Relaxed surfaces of BeCN2 (I-4m2)

Miller indices refer to the conventional cell with roughly a = 3.0 Å, c = 8.6 Å. A slab's termination, or an adsorbate's site, needn't be the most stable one. Unless it was free, the lattice is the bulk crystal's, which may come from another functional.

A (100) slab (7 Be, 7 C and 14 N atoms), relaxed in r2SCAN+rVV10:
28
Lattice="2.9565 0 0 0 8.5757 0 0 0 22.2895" pbc="T T F"
N 0 5.017 6.512
C 0 6.282 6.671
Be 1.478 4.409 6.935
N 0 7.439 6.891
N 1.478 0.916 8.063
C 1.478 2.13 8.14
Be 0 8.55 8.108
N 1.478 3.351 8.217
N 0 5.287 9.607
Be 1.478 4.353 9.669
C 0 6.514 9.658
N 0 7.73 9.693
Be 0 0.081 11.145
N 1.478 1.021 11.145
C 1.478 2.239 11.145
N 1.478 3.461 11.145
Be 1.478 4.353 12.621
C 0 6.514 12.631
N 0 7.73 12.596
N 0 5.287 12.682
C 1.478 2.13 14.149
N 1.478 3.351 14.073
N 1.478 0.916 14.227
Be 0 8.55 14.182
Be 1.478 4.409 15.354
N 0 7.439 15.399
C 0 6.282 15.618
N 0 5.017 15.777

A (112) slab (7 Be, 7 C and 14 N atoms), relaxed in r2SCAN+rVV10:
28
Lattice="4.1811 0 0 0 4.7703 0 0 0 25.7644" pbc="T T F"
N 3.466 1.406 6.725
C 3.261 2.479 7.204
Be 3.978 0.13 7.523
N 3.032 3.591 7.714
N 1.041 0.372 8.632
C 1.045 1.484 9.138
Be 2.066 3.85 9.101
N 1.023 2.584 9.655
N 3.118 4.223 10.467
C 3.118 0.549 11.003
Be 4.159 2.942 11.007
N 3.117 1.648 11.536
N 1.027 3.309 12.349
Be 2.073 2.022 12.882
C 1.027 4.407 12.882
N 1.027 0.734 13.416
N 3.117 2.395 14.229
Be 4.159 1.102 14.757
C 3.118 3.495 14.761
N 3.118 4.591 15.297
N 1.023 1.46 16.109
C 1.045 2.559 16.626
Be 2.066 0.194 16.664
N 1.041 3.672 17.133
N 3.032 0.453 18.05
Be 3.978 3.913 18.242
C 3.261 1.565 18.56
N 3.466 2.638 19.04

A (100) slab (11 Be, 11 C and 22 N atoms), relaxed in r2SCAN+rVV10 with the first 20 atoms held:
44
Lattice="2.9565 0 0 0 8.5757 0 0 0 28.2026" pbc="T T F"
Be 0 0 11.145
N 1.478 0.923 11.145
C 1.478 2.144 11.145
N 1.478 3.364 11.145
Be 1.478 4.288 12.623
N 0 5.211 12.623
C 0 6.432 12.623
N 0 7.652 12.623
Be 0 0 14.101
N 1.478 0.923 14.101
C 1.478 2.144 14.101
N 1.478 3.364 14.101
Be 1.478 4.288 15.58
N 0 5.211 15.58
C 0 6.432 15.58
N 0 7.652 15.58
Be 0 0 17.058
N 1.478 0.923 17.058
C 1.478 2.144 17.058
N 1.478 3.364 17.058
N 0 4.905 6.508
C 0 6.17 6.677
Be 1.478 4.297 6.932
N 0 7.324 6.906
N 1.478 0.805 8.07
C 1.478 2.019 8.142
Be 0 8.44 8.118
N 1.478 3.24 8.215
N 0 5.182 9.594
Be 1.478 4.25 9.662
C 0 6.408 9.663
N 0 7.624 9.71
Be 1.478 4.25 18.541
C 0 6.408 18.54
N 0 7.624 18.492
N 0 5.182 18.609
N 1.478 3.24 19.988
N 1.478 0.805 20.133
C 1.478 2.019 20.06
Be 0 8.44 20.084
Be 1.478 4.297 21.271
N 0 7.324 21.297
C 0 6.17 21.525
N 0 4.905 21.694
